Relaxed structures: P4/nmm BiOI(001) on Pm-3m BaSnO3(110)

3 cells of BiOI(001) on 2 of BaSnO3(110), with [100] along [001]; the film is strained by +3.2% and −2.7% in the plane and +0.6% along its normal. The learned potential PET-MAD placed the film on the substrate, for up to three pairs of terminations. DFT then relaxed up to 6 Å on each side of the interface, with the rest of the substrate held and the rest of the film rigid, and the same atoms of each slab alone.

The interface (14 Ba, 12 Bi, 12 I, 54 O and 14 Sn atoms), relaxed in r2SCAN+rVV10:
106
Lattice="4.1233 0 0 0 11.6624 0 0 0 51.2" pbc="T T F"
O 2.063 4.471 6.751
O 2.063 10.302 6.751
Ba 0.001 5.684 7.759
Ba 0.001 11.515 7.759
O 0.001 2.621 7.903
O 0.001 8.452 7.903
Sn 2.063 2.974 8
Sn 2.063 8.805 8
O 2.062 1.304 9.199
O 2.062 7.136 9.199
O 2.058 4.23 9.571
O 2.058 10.061 9.571
O 4.123 0.017 10.83
Sn 2.061 5.826 10.834
O 4.123 5.848 10.83
Sn 2.061 11.657 10.834
Ba 4.121 2.889 10.881
Ba 4.121 8.72 10.881
O 2.062 1.458 12.303
O 2.062 4.373 12.303
O 2.062 7.289 12.303
O 2.062 10.205 12.303
Ba 0 0 13.761
O 0 2.916 13.761
Sn 2.062 2.916 13.761
Ba 0 5.831 13.761
O 0 8.747 13.761
Sn 2.062 8.747 13.761
O 2.062 1.458 15.219
O 2.062 4.373 15.219
O 2.062 7.289 15.219
O 2.062 10.205 15.219
O 0 0 16.677
Sn 2.062 0 16.677
Ba 0 2.916 16.677
O 0 5.831 16.677
Sn 2.062 5.831 16.677
Ba 0 8.747 16.677
O 2.062 1.458 18.134
O 2.062 4.373 18.134
O 2.062 7.289 18.134
O 2.062 10.205 18.134
Ba 0 0 19.592
O 0 2.916 19.592
Sn 2.062 2.916 19.592
Ba 0 5.831 19.592
O 0 8.747 19.592
Sn 2.062 8.747 19.592
O 2.062 1.458 21.05
O 2.062 4.373 21.05
O 2.062 7.289 21.05
O 2.062 10.205 21.05
O 0 0.021 22.512
Sn 2.062 0.001 22.513
Ba 0 2.895 22.476
O 0 5.847 22.513
Sn 2.062 5.829 22.52
Ba 0 8.72 22.477
O 2.062 4.243 23.785
O 2.062 10.094 23.796
O 2.062 1.327 24.136
O 2.062 7.146 24.141
Sn 2.062 2.981 25.348
Sn 2.062 8.804 25.346
O 0 2.654 25.433
O 0 8.508 25.359
Ba 0 11.516 25.539
Ba 0 5.723 25.605
O 2.062 4.467 26.601
O 2.062 10.252 26.633
I 4.121 7.611 28.973
I 4.121 3.711 29.133
I 4.121 11.545 29.13
Bi 2.059 1.818 30.91
Bi 2.058 5.674 30.898
Bi 2.059 9.573 30.909
O 4.121 1.793 32.116
O 4.121 5.695 32.078
O 2.059 7.636 32.148
O 4.121 9.559 32.056
O 2.059 3.758 32.172
O 2.059 11.486 32.16
Bi 4.121 3.739 33.334
Bi 4.121 7.627 33.334
Bi 4.121 11.514 33.334
I 2.06 1.796 35.176
I 2.06 5.683 35.176
I 2.06 9.571 35.176
I 4.12 3.74 38.339
I 4.12 7.628 38.339
I 4.12 11.515 38.339
Bi 2.058 1.796 40.182
Bi 2.058 5.683 40.182
Bi 2.058 9.571 40.182
O 4.12 1.797 41.368
O 2.059 3.739 41.432
O 4.12 5.684 41.368
O 2.059 7.626 41.432
O 4.12 9.572 41.368
O 2.059 11.514 41.432
Bi 4.117 3.738 42.613
Bi 4.117 7.625 42.613
Bi 4.117 11.513 42.613
I 2.061 1.797 44.469
I 2.061 5.684 44.469
I 2.061 9.572 44.469

The strained slab of P4/nmm BiOI(001) alone (12 Bi, 12 I and 12 O atoms), relaxed in r2SCAN+rVV10:
36
Lattice="4.1233 0 0 0 11.6624 0 0 0 28.8" pbc="T T F"
I 0 3.742 6.688
I 4.122 7.628 6.691
I 0.001 11.517 6.689
Bi 2.053 1.795 8.544
Bi 2.055 5.681 8.544
Bi 2.057 9.57 8.545
O 4.122 1.794 9.725
O 4.12 5.682 9.726
O 4.121 9.569 9.726
O 2.059 3.741 9.791
O 2.059 7.628 9.793
O 2.058 11.516 9.792
Bi 4.12 3.739 10.977
Bi 4.12 7.627 10.977
Bi 4.12 11.514 10.977
I 2.059 1.796 12.819
I 2.059 5.683 12.819
I 2.059 9.571 12.819
I 4.12 3.74 15.982
I 4.12 7.628 15.982
I 4.12 11.515 15.982
Bi 2.057 1.796 17.826
Bi 2.057 5.683 17.826
Bi 2.057 9.571 17.826
O 4.119 1.797 19.011
O 4.119 5.684 19.011
O 4.119 9.572 19.011
O 2.058 3.739 19.075
O 2.058 7.626 19.075
O 2.058 11.514 19.075
Bi 4.116 3.738 20.257
Bi 4.116 7.625 20.257
Bi 4.116 11.513 20.257
I 2.06 1.797 22.112
I 2.06 5.684 22.112
I 2.06 9.572 22.112
